Relaxed structures from a DFT study of F on O's site next to Li on Ga's site in Ga2O3 (C2/m)

They can include metastable forms and reference structures, such as a clean host or a free molecule. Learned potentials proposed many of the starting structures, and made any amorphous part.

A periodic cell (FGa135LiO203, charge +1, net moment 2 μB), relaxed in r2SCAN:
340
Lattice="-8.901 -7.5993 11.2827 -7.5146 13.6787 5.6413 -10.8701 -12.1589 -5.6413" pbc="T T T"
O -11.161 -10.645 -4.269
Ga -10.179 -9.128 -3.961
O -7.302 -7.592 -3.451
O -9.689 -9.112 -2.202
O -9.699 -6.075 -2.21
Ga -12.932 -12.151 -1.666
Ga -12.952 -9.113 -1.661
Ga -12.956 -6.075 -1.665
Ga -6.834 -4.557 -1.664
Ga -12.96 -3.037 -1.664
O -11.946 -10.625 -1.386
O -11.955 -7.592 -1.39
O -5.84 -6.076 -1.383
O -11.958 -4.555 -1.386
O -5.842 -3.038 -1.371
Ga -16.182 -3.044 -1.053
Ga -10.05 -7.595 -1.04
Ga -10.053 -4.559 -1.037
Ga -3.925 -3.038 -1.046
O -14.247 -12.119 -0.359
O -14.289 -9.114 -0.362
O -8.164 -7.589 -0.359
O -14.291 -6.08 -0.364
O -8.166 -4.556 -0.353
O -14.294 -3.04 -0.363
O -14.295 0.004 -0.362
O -8.164 -1.518 -0.338
O -16.33 -10.631 0.37
O -10.217 -9.108 0.359
O -16.348 -7.601 0.356
O -10.217 -6.069 0.362
O -16.349 -4.563 0.353
O -10.216 -3.031 0.376
O -16.35 -1.52 0.352
O -4.091 -1.518 0.351
O -10.216 -0.005 0.377
O -16.349 1.524 0.351
Ga -14.439 -10.64 1.048
Ga -14.459 -7.603 1.044
Ga -14.465 -4.563 1.042
Ga -14.468 -1.521 1.043
Ga -2.2 -1.522 1.05
Ga -14.466 1.518 1.044
Ga -2.201 1.515 1.048
Ga -14.487 -13.68 1.051
Ga -8.324 -6.075 1.05
Ga -8.33 -3.035 1.055
Ga -8.33 0.001 1.057
Ga -8.325 3.04 1.054
O -12.538 -10.633 1.384
O -12.548 -7.602 1.368
O -6.417 -6.073 1.379
O -12.554 -4.561 1.366
O -18.675 -3.042 1.376
O -6.431 -3.041 1.394
O -12.559 -1.517 1.372
O -18.673 -0.002 1.374
O -6.43 0.006 1.396
O -12.558 1.528 1.371
O -6.415 3.038 1.379
Ga -5.432 -1.518 1.641
Ga -17.652 -10.634 1.658
Ga -11.547 -9.115 1.668
Ga -17.685 -7.598 1.657
Ga -11.563 -6.08 1.66
Ga -17.681 -4.561 1.662
Ga -5.424 -4.554 1.674
Ga -11.571 -3.039 1.66
Ga -17.681 -1.523 1.663
Ga -11.572 0.005 1.66
Ga -17.679 1.515 1.664
Ga -5.423 1.519 1.673
Ga -11.56 3.045 1.659
O -14.813 -12.154 2.215
O -14.811 -9.122 2.207
O -8.682 -7.591 2.207
O -14.813 -6.084 2.2
O -8.666 -4.547 2.223
O -14.819 -3.043 2.197
O -14.822 0.002 2.198
O -2.552 -0.001 2.206
O -8.666 1.511 2.227
O -14.818 3.042 2.202
O -2.545 3.04 2.203
O -8.68 4.558 2.209
O -8.638 -1.518 2.252
O -17.238 -16.691 3.436
F -17.248 -13.678 3.439
O -17.237 -10.665 3.439
O -11.085 -9.116 3.442
O -17.213 -7.602 3.432
O -11.098 -6.082 3.433
O -17.204 -4.565 3.434
O -11.11 -3.041 3.434
O -17.206 -1.521 3.435
O -5.002 -1.519 3.409
O -11.11 0.005 3.434
O -17.206 1.524 3.436
O -11.099 3.047 3.433
O -4.958 4.552 3.434
O -11.089 6.082 3.44
O -4.952 7.596 3.431
O -5.007 -4.53 3.459
O -5.005 1.493 3.458
Ga -14.329 -12.158 3.977
Ga -14.342 -9.122 3.979
Ga -8.215 -7.607 3.98
Ga -14.356 -6.087 3.975
Ga -20.467 -4.564 3.98
Ga -8.233 -4.581 3.996
Ga -14.366 -3.044 3.972
Ga -20.446 -1.527 3.975
Ga -8.237 -1.519 4.032
Ga -14.367 0.005 3.973
Ga -8.232 1.542 3.999
Ga -14.356 3.047 3.978
Ga -8.216 4.568 3.982
Ga -14.35 6.085 3.971
Ga -8.217 7.602 3.981
O -19.442 -12.167 4.173
O -13.348 -10.638 4.28
O -19.476 -9.124 4.266
O -13.356 -7.601 4.27
O -19.475 -6.085 4.265
O -7.227 -6.084 4.281
O -13.37 -4.563 4.262
O -19.462 -3.052 4.259
O -13.379 -1.52 4.259
O -19.465 0.001 4.258
O -13.37 1.523 4.261
O -7.227 3.046 4.282
O -13.359 4.565 4.257
O -7.221 6.083 4.266
O -7.221 9.12 4.264
O -7.278 -3.049 4.469
O -7.277 0.01 4.47
Ga -11.435 -10.64 4.595
Ga -17.568 -9.104 4.592
Ga -11.444 -7.601 4.598
Ga -17.567 -6.078 4.594
Ga -11.469 -4.569 4.584
Ga -17.564 -3.043 4.592
Ga -5.272 -3.001 4.643
Ga -11.484 -1.518 4.573
Ga -17.565 0.001 4.594
Ga -5.272 -0.038 4.643
Ga -11.469 1.533 4.584
Ga -17.563 3.043 4.599
Ga -5.31 3.033 4.597
Ga -11.447 4.565 4.597
Ga -5.31 6.076 4.59
Ga -11.443 7.602 4.599
Ga -17.589 -15.254 4.677
Ga -17.589 -12.102 4.68
O -15.698 -15.18 5.26
O -15.698 -12.177 5.263
O -15.687 -9.136 5.282
O -9.551 -7.596 5.285
O -15.684 -6.09 5.287
O -21.803 -4.566 5.282
O -9.586 -4.567 5.276
O -15.687 -3.043 5.288
O -21.761 -1.56 5.282
O -9.608 -1.519 5.279
O -15.687 0.004 5.288
O -9.586 1.53 5.276
O -15.683 3.047 5.287
O -9.554 4.559 5.285
O -9.553 7.601 5.286
O -9.55 10.641 5.284
O -5.391 -1.52 5.928
O -17.742 -16.723 6.01
O -17.753 -13.678 5.962
O -17.742 -10.633 6.016
O -11.605 -9.118 6.003
O -17.736 -7.606 6.002
O -11.615 -6.082 6.003
O -17.734 -4.568 6.001
O -5.459 -4.568 6.011
O -11.645 -3.042 5.995
O -17.741 -1.519 6
O -11.645 0.004 5.995
O -17.739 1.524 6.001
O -11.616 3.044 6
O -11.609 6.081 6
O -11.61 9.123 6.005
Ga -15.828 -13.676 6.682
Ga -21.97 -12.156 6.681
Ga -15.837 -10.627 6.703
Ga -21.973 -9.113 6.688
Ga -9.717 -9.121 6.691
Ga -15.85 -7.596 6.694
Ga -21.972 -6.077 6.689
Ga -9.717 -6.084 6.683
Ga -15.856 -4.563 6.693
Ga -21.953 -3.04 6.689
Ga -9.783 -3.043 6.651
Ga -15.864 -1.519 6.693
Ga -9.783 0.005 6.652
Ga -15.859 1.524 6.694
Ga -9.718 3.046 6.683
Ga -15.847 4.565 6.692
Ga -9.72 6.083 6.691
Ga -9.715 9.12 6.689
O -7.817 -3.051 6.889
O -7.816 0.014 6.89
O -20.047 -15.202 6.971
O -20.046 -12.155 6.973
O -13.936 -10.643 7.019
O -20.063 -9.113 7.019
O -13.943 -7.605 7.022
O -20.06 -6.079 7.023
O -7.802 -6.072 7.022
O -13.949 -4.568 7.02
O -20.053 -3.046 7.029
O -13.956 -1.52 7.018
O -20.078 0 7.021
O -13.95 1.529 7.019
O -7.803 3.033 7.024
O -13.938 4.566 7.017
O -7.809 6.08 7.019
Li -6.71 -1.519 7.224
Ga -19.076 -13.679 7.308
Ga -12.932 -12.159 7.307
Ga -19.082 -10.63 7.327
Ga -12.941 -9.121 7.304
Ga -19.067 -7.596 7.314
Ga -12.951 -6.085 7.305
Ga -19.062 -4.563 7.312
Ga -6.783 -4.563 7.297
Ga -12.974 -3.042 7.308
Ga -19.077 -1.515 7.305
Ga -12.975 0.004 7.307
Ga -19.077 1.515 7.305
Ga -12.95 3.045 7.305
Ga -12.943 6.084 7.306
O -22.302 -13.678 7.836
O -16.203 -12.16 7.837
O -22.311 -10.64 7.84
O -22.325 -7.598 7.846
O -10.066 -7.595 7.847
O -22.324 -4.559 7.85
O -10.055 -4.547 7.838
O -10.046 -1.519 7.822
O -10.055 1.509 7.837
O -10.069 4.557 7.847
O -10.067 10.638 7.848
O -16.203 -9.117 7.855
O -16.206 -6.082 7.855
O -16.206 -3.042 7.851
O -22.327 -1.527 7.856
O -16.206 0.003 7.851
O -16.205 3.046 7.85
O -10.077 7.601 7.85
O -18.599 -10.637 9.091
O -24.726 -9.122 9.072
O -12.476 -9.119 9.076
O -18.6 -7.601 9.089
O -24.73 -6.08 9.07
O -12.473 -6.077 9.078
O -18.597 -4.562 9.086
O -12.47 -3.038 9.071
O -18.604 -1.519 9.08
O -12.469 -0.001 9.07
O -18.606 1.519 9.079
O -12.467 3.04 9.075
O -12.476 6.087 9.079
Ga -15.733 -9.115 9.63
Ga -21.858 -7.599 9.619
Ga -9.6 -7.6 9.621
Ga -15.732 -6.076 9.627
Ga -21.851 -4.562 9.62
Ga -9.601 -4.562 9.614
Ga -15.732 -3.038 9.622
Ga -21.842 -1.525 9.618
Ga -9.604 -1.52 9.598
Ga -15.732 0 9.622
Ga -9.599 1.522 9.613
Ga -15.729 3.037 9.621
Ga -9.601 4.558 9.62
O -8.573 -3.031 9.814
O -20.864 -9.119 9.91
O -14.739 -7.596 9.921
O -20.862 -6.082 9.916
O -8.606 -6.075 9.904
O -14.736 -4.557 9.909
O -20.86 -3.045 9.922
O -14.735 -1.52 9.904
O -20.864 -0.002 9.923
O -14.733 1.518 9.904
O -14.733 4.556 9.906
Ga -18.958 -9.115 10.25
Ga -25.082 -7.605 10.229
Ga -12.824 -7.599 10.234
Ga -18.952 -6.078 10.244
Ga -25.083 -4.576 10.227
Ga -12.827 -4.558 10.235
Ga -18.947 -3.039 10.238
Ga -12.827 -1.519 10.231
Ga -18.949 0 10.237
Ga -12.825 1.52 10.231
Ga -12.823 4.563 10.234
Ga -12.824 7.607 10.24
O -10.936 -7.596 10.924
O -17.065 -6.08 10.938
O -10.928 -4.552 10.917
O -23.201 -4.545 10.916
O -17.063 -3.041 10.93
O -10.921 -1.52 10.907
O -17.064 -0.001 10.928
O -10.926 1.511 10.915
O -17.063 3.04 10.926
O -10.935 4.556 10.924
O -12.99 -6.075 11.646
O -12.985 -3.036 11.638
O -19.116 -1.522 11.645
O -12.985 -0.004 11.636
O -19.117 1.52 11.644
O -12.986 3.034 11.638
O -12.99 6.078 11.64
O -19.116 -4.565 11.651
Ga -23.352 -3.047 12.338
Ga -11.101 -3.042 12.325
Ga -17.229 -1.52 12.333
Ga -17.229 1.519 12.332
O -21.451 -3.031 12.654
O -15.317 -1.521 12.655
O -21.445 0.002 12.657
O -15.318 1.518 12.654
O -15.321 4.558 12.655
Ga -14.326 -3.04 12.944
Ga -20.448 -1.517 12.949
Ga -14.325 -0.001 12.941
Ga -14.326 3.038 12.941
Ga -14.33 6.078 12.937
O -17.584 0 13.49
O -17.584 3.04 13.489
O -19.991 1.521 14.723
Ga -17.115 3.04 15.263
O -16.121 4.561 15.546

A periodic cell (FGa135LiO203, net moment 1 μB), relaxed in r2SCAN:
340
Lattice="-8.901 -7.5993 11.2827 -7.5146 13.6787 5.6413 -10.8701 -12.1589 -5.6413" pbc="T T T"
O -11.162 -10.644 -4.264
Ga -10.179 -9.127 -3.962
O -7.302 -7.593 -3.448
O -9.689 -9.115 -2.2
O -9.699 -6.075 -2.212
Ga -12.936 -12.154 -1.667
Ga -12.953 -9.116 -1.662
Ga -12.955 -6.077 -1.665
Ga -6.835 -4.558 -1.666
Ga -12.958 -3.038 -1.665
O -11.948 -10.628 -1.384
O -11.958 -7.595 -1.383
O -5.839 -6.077 -1.385
O -11.958 -4.556 -1.389
O -5.838 -3.04 -1.391
Ga -16.182 -3.041 -1.051
Ga -10.052 -7.595 -1.043
Ga -10.051 -4.559 -1.039
Ga -3.926 -3.04 -1.046
O -14.248 -12.114 -0.359
O -14.289 -9.111 -0.362
O -8.165 -7.591 -0.36
O -14.291 -6.079 -0.363
O -8.168 -4.558 -0.361
O -14.293 -3.041 -0.363
O -14.294 0.001 -0.362
O -8.168 -1.517 -0.347
O -4.091 -1.519 0.348
O -16.33 -10.627 0.368
O -10.217 -9.112 0.36
O -16.347 -7.599 0.358
O -10.222 -6.075 0.355
O -16.348 -4.562 0.355
O -10.218 -3.032 0.367
O -16.349 -1.522 0.355
O -10.222 0.002 0.368
O -16.348 1.521 0.353
Ga -14.506 -13.684 1.043
Ga -14.441 -10.642 1.044
Ga -14.458 -7.603 1.045
Ga -8.328 -6.073 1.05
Ga -14.461 -4.562 1.044
Ga -14.464 -1.521 1.044
Ga -2.2 -1.521 1.048
Ga -14.466 1.519 1.043
Ga -2.202 1.518 1.045
Ga -8.331 -3.034 1.067
Ga -8.335 0 1.055
Ga -8.327 3.04 1.052
O -12.539 -10.632 1.384
O -12.547 -7.601 1.37
O -6.418 -6.072 1.373
O -12.55 -4.56 1.362
O -18.674 -3.043 1.372
O -6.422 -3.041 1.351
O -12.555 -1.519 1.369
O -18.672 -0.002 1.372
O -6.432 0.003 1.396
O -12.557 1.526 1.371
O -6.418 3.038 1.381
Ga -5.433 -1.521 1.646
Ga -17.65 -10.642 1.658
Ga -11.548 -9.115 1.668
Ga -17.685 -7.601 1.659
Ga -11.559 -6.079 1.661
Ga -17.682 -4.562 1.663
Ga -5.426 -4.552 1.679
Ga -11.564 -3.04 1.66
Ga -17.683 -1.523 1.663
Ga -11.569 0.003 1.661
Ga -17.679 1.516 1.663
Ga -5.426 1.516 1.675
Ga -11.563 3.045 1.659
O -14.814 -12.153 2.212
O -14.811 -9.122 2.206
O -8.684 -7.594 2.205
O -14.809 -6.083 2.203
O -8.686 -4.559 2.207
O -14.813 -3.043 2.201
O -8.662 -1.505 2.235
O -14.816 0 2.201
O -2.546 0.001 2.203
O -8.67 1.516 2.223
O -14.818 3.04 2.204
O -2.553 3.039 2.206
O -8.681 4.56 2.207
O -17.229 -16.705 3.44
O -17.235 -10.665 3.44
O -11.087 -9.117 3.441
O -17.213 -7.6 3.434
O -11.1 -6.083 3.433
O -17.207 -4.564 3.435
O -4.963 -4.543 3.448
O -11.097 -3.041 3.43
O -17.208 -1.523 3.435
O -4.954 -1.512 3.398
O -11.112 0.006 3.434
O -17.21 1.521 3.436
O -11.102 3.048 3.433
O -4.962 4.553 3.437
O -11.091 6.082 3.439
O -4.955 7.597 3.433
F -17.243 -13.672 3.452
O -5.001 1.495 3.457
Ga -14.333 -12.159 3.973
Ga -14.341 -9.122 3.977
Ga -8.216 -7.598 3.98
Ga -14.343 -6.082 3.978
Ga -20.474 -4.562 3.982
Ga -8.216 -4.562 3.987
Ga -14.351 -3.044 3.977
Ga -20.466 -1.527 3.979
Ga -8.223 -1.533 4.022
Ga -14.355 -0.001 3.976
Ga -8.232 1.536 3.996
Ga -14.356 3.045 3.979
Ga -8.215 4.566 3.98
Ga -14.35 6.085 3.973
Ga -8.216 7.602 3.98
O -19.444 -12.169 4.174
O -7.223 -3.044 4.244
O -13.35 -10.639 4.276
O -19.476 -9.125 4.265
O -13.354 -7.603 4.269
O -19.475 -6.083 4.264
O -7.223 -6.082 4.266
O -13.354 -4.561 4.265
O -19.467 -3.049 4.258
O -13.364 -1.521 4.262
O -19.47 -0.004 4.257
O -13.369 1.524 4.262
O -7.228 3.045 4.279
O -13.36 4.565 4.259
O -7.221 6.083 4.266
O -7.221 9.12 4.263
O -7.27 0.011 4.45
Ga -11.437 -10.639 4.595
Ga -17.568 -9.106 4.591
Ga -11.441 -7.598 4.599
Ga -17.567 -6.076 4.595
Ga -11.44 -4.561 4.597
Ga -17.567 -3.042 4.595
Ga -5.311 -3.004 4.631
Ga -11.457 -1.528 4.586
Ga -17.568 -0.003 4.595
Ga -5.274 -0.046 4.635
Ga -11.465 1.529 4.585
Ga -17.564 3.041 4.599
Ga -5.312 3.03 4.599
Ga -11.448 4.564 4.599
Ga -5.31 6.076 4.593
Ga -11.444 7.602 4.6
Ga -17.601 -15.264 4.653
Ga -17.59 -12.11 4.675
O -15.702 -15.18 5.263
O -15.697 -12.174 5.263
O -15.686 -9.133 5.28
O -9.552 -7.605 5.284
O -15.678 -6.085 5.286
O -21.805 -4.57 5.286
O -9.569 -4.582 5.269
O -15.683 -3.043 5.286
O -21.776 -1.557 5.286
O -9.592 -1.5 5.274
O -15.683 -0.001 5.287
O -9.583 1.537 5.276
O -15.684 3.044 5.288
O -9.553 4.56 5.284
O -9.552 7.599 5.284
O -9.55 10.639 5.281
O -5.406 -1.515 5.919
O -17.74 -16.724 6.018
O -17.752 -13.677 5.966
O -17.741 -10.633 6.013
O -11.606 -9.124 6
O -17.733 -7.603 6.001
O -11.614 -6.092 5.997
O -17.733 -4.565 6.002
O -5.482 -4.566 6.01
O -11.602 -3.041 5.995
O -17.74 -1.521 6.002
O -11.645 0.014 5.99
O -17.74 1.519 6.002
O -11.616 3.048 6
O -11.609 6.081 6.001
O -11.608 9.121 6.002
Ga -15.836 -13.68 6.678
Ga -21.972 -12.16 6.678
Ga -15.837 -10.629 6.7
Ga -21.973 -9.114 6.685
Ga -9.714 -9.115 6.688
Ga -15.845 -7.594 6.692
Ga -21.974 -6.075 6.688
Ga -9.716 -6.074 6.69
Ga -15.843 -4.559 6.692
Ga -21.985 -3.036 6.688
Ga -9.681 -3.045 6.702
Ga -15.853 -1.523 6.692
Ga -9.785 -0.008 6.656
Ga -15.856 1.522 6.693
Ga -9.715 3.041 6.681
Ga -15.847 4.565 6.692
Ga -9.718 6.081 6.69
Ga -9.716 9.119 6.689
O -7.823 0.016 6.903
O -20.059 -15.202 7.011
O -20.048 -12.156 6.974
O -13.935 -10.642 7.014
O -20.061 -9.113 7.016
O -13.939 -7.602 7.021
O -20.06 -6.08 7.019
O -7.812 -6.066 7.03
O -13.934 -4.56 7.021
O -20.067 -3.045 7.026
O -7.863 -3.033 7.014
O -13.941 -1.528 7.02
O -20.086 0.001 7.019
O -13.947 1.528 7.02
O -7.799 3.03 7.025
O -13.938 4.567 7.017
O -7.807 6.078 7.017
Li -6.778 -1.58 7.201
Ga -19.076 -13.681 7.304
Ga -12.936 -12.159 7.306
Ga -19.082 -10.631 7.322
Ga -12.94 -9.12 7.303
Ga -19.067 -7.595 7.31
Ga -12.94 -6.081 7.306
Ga -19.07 -4.558 7.307
Ga -6.861 -4.485 7.291
Ga -12.93 -3.042 7.301
Ga -19.088 -1.516 7.3
Ga -12.968 0.001 7.307
Ga -19.083 1.512 7.302
Ga -12.95 3.046 7.305
Ga -12.944 6.087 7.31
O -22.311 -13.677 7.839
O -16.202 -12.161 7.835
O -22.31 -10.64 7.839
O -22.322 -7.599 7.845
O -10.074 -7.601 7.847
O -10.114 -1.498 7.838
O -16.198 0 7.849
O -10.058 1.512 7.836
O -16.204 3.044 7.849
O -10.064 4.555 7.846
O -10.068 7.598 7.848
O -10.059 10.638 7.844
O -16.201 -9.116 7.85
O -16.199 -6.079 7.853
O -22.32 -4.563 7.85
O -10.129 -4.574 7.854
O -16.203 -3.042 7.85
O -22.332 -1.523 7.859
O -18.601 -10.637 9.085
O -24.727 -9.121 9.074
O -12.476 -9.121 9.075
O -18.6 -7.6 9.084
O -24.726 -6.083 9.071
O -12.487 -6.084 9.083
O -18.602 -4.561 9.083
O -12.479 -3.038 9.08
O -18.609 -1.519 9.075
O -12.482 0.006 9.075
O -18.608 1.518 9.077
O -12.472 3.043 9.076
O -12.473 6.089 9.081
Ga -15.735 -9.118 9.627
Ga -21.858 -7.598 9.618
Ga -9.601 -7.598 9.617
Ga -15.731 -6.078 9.627
Ga -21.856 -4.56 9.619
Ga -9.607 -4.564 9.606
Ga -15.728 -3.038 9.621
Ga -21.851 -1.525 9.618
Ga -9.605 -1.527 9.59
Ga -15.73 0.001 9.622
Ga -9.6 1.518 9.61
Ga -15.731 3.042 9.62
Ga -9.6 4.558 9.62
O -20.864 -9.118 9.906
O -14.743 -7.601 9.92
O -20.864 -6.08 9.913
O -8.609 -6.078 9.912
O -14.739 -4.558 9.914
O -20.864 -3.042 9.923
O -8.607 -3.037 9.904
O -14.737 -1.518 9.91
O -20.867 -0.002 9.923
O -14.738 1.522 9.907
O -14.736 4.56 9.904
Ga -18.956 -9.116 10.247
Ga -25.083 -7.601 10.23
Ga -12.827 -7.603 10.236
Ga -18.955 -6.077 10.241
Ga -25.08 -4.569 10.213
Ga -12.827 -4.56 10.236
Ga -18.951 -3.038 10.235
Ga -12.825 -1.518 10.232
Ga -18.953 0 10.235
Ga -12.828 1.525 10.234
Ga -12.826 4.57 10.235
Ga -12.829 7.619 10.247
O -10.937 -7.598 10.922
O -17.067 -6.078 10.934
O -23.198 -4.551 10.922
O -10.935 -4.558 10.924
O -17.064 -3.039 10.927
O -10.926 -1.515 10.912
O -17.065 -0.001 10.926
O -10.927 1.513 10.914
O -17.064 3.038 10.925
O -10.934 4.555 10.923
O -12.995 -6.08 11.649
O -19.118 -4.561 11.649
O -12.989 -3.035 11.642
O -19.119 -1.521 11.644
O -12.989 0.001 11.639
O -19.119 1.519 11.643
O -12.988 3.035 11.639
O -12.991 6.076 11.64
Ga -23.36 -3.046 12.336
Ga -11.102 -3.043 12.324
Ga -17.23 -1.519 12.33
Ga -17.229 1.522 12.33
O -21.455 -3.031 12.655
O -15.319 -1.519 12.658
O -21.448 0.002 12.656
O -15.318 1.522 12.656
O -15.318 4.567 12.657
Ga -14.326 -3.04 12.946
Ga -20.452 -1.517 12.948
Ga -14.327 0.002 12.943
Ga -14.328 3.047 12.942
Ga -14.333 6.1 12.938
O -17.583 0.001 13.488
O -17.581 3.04 13.487
O -19.989 1.519 14.72
Ga -17.116 3.041 15.26
O -16.122 4.561 15.546
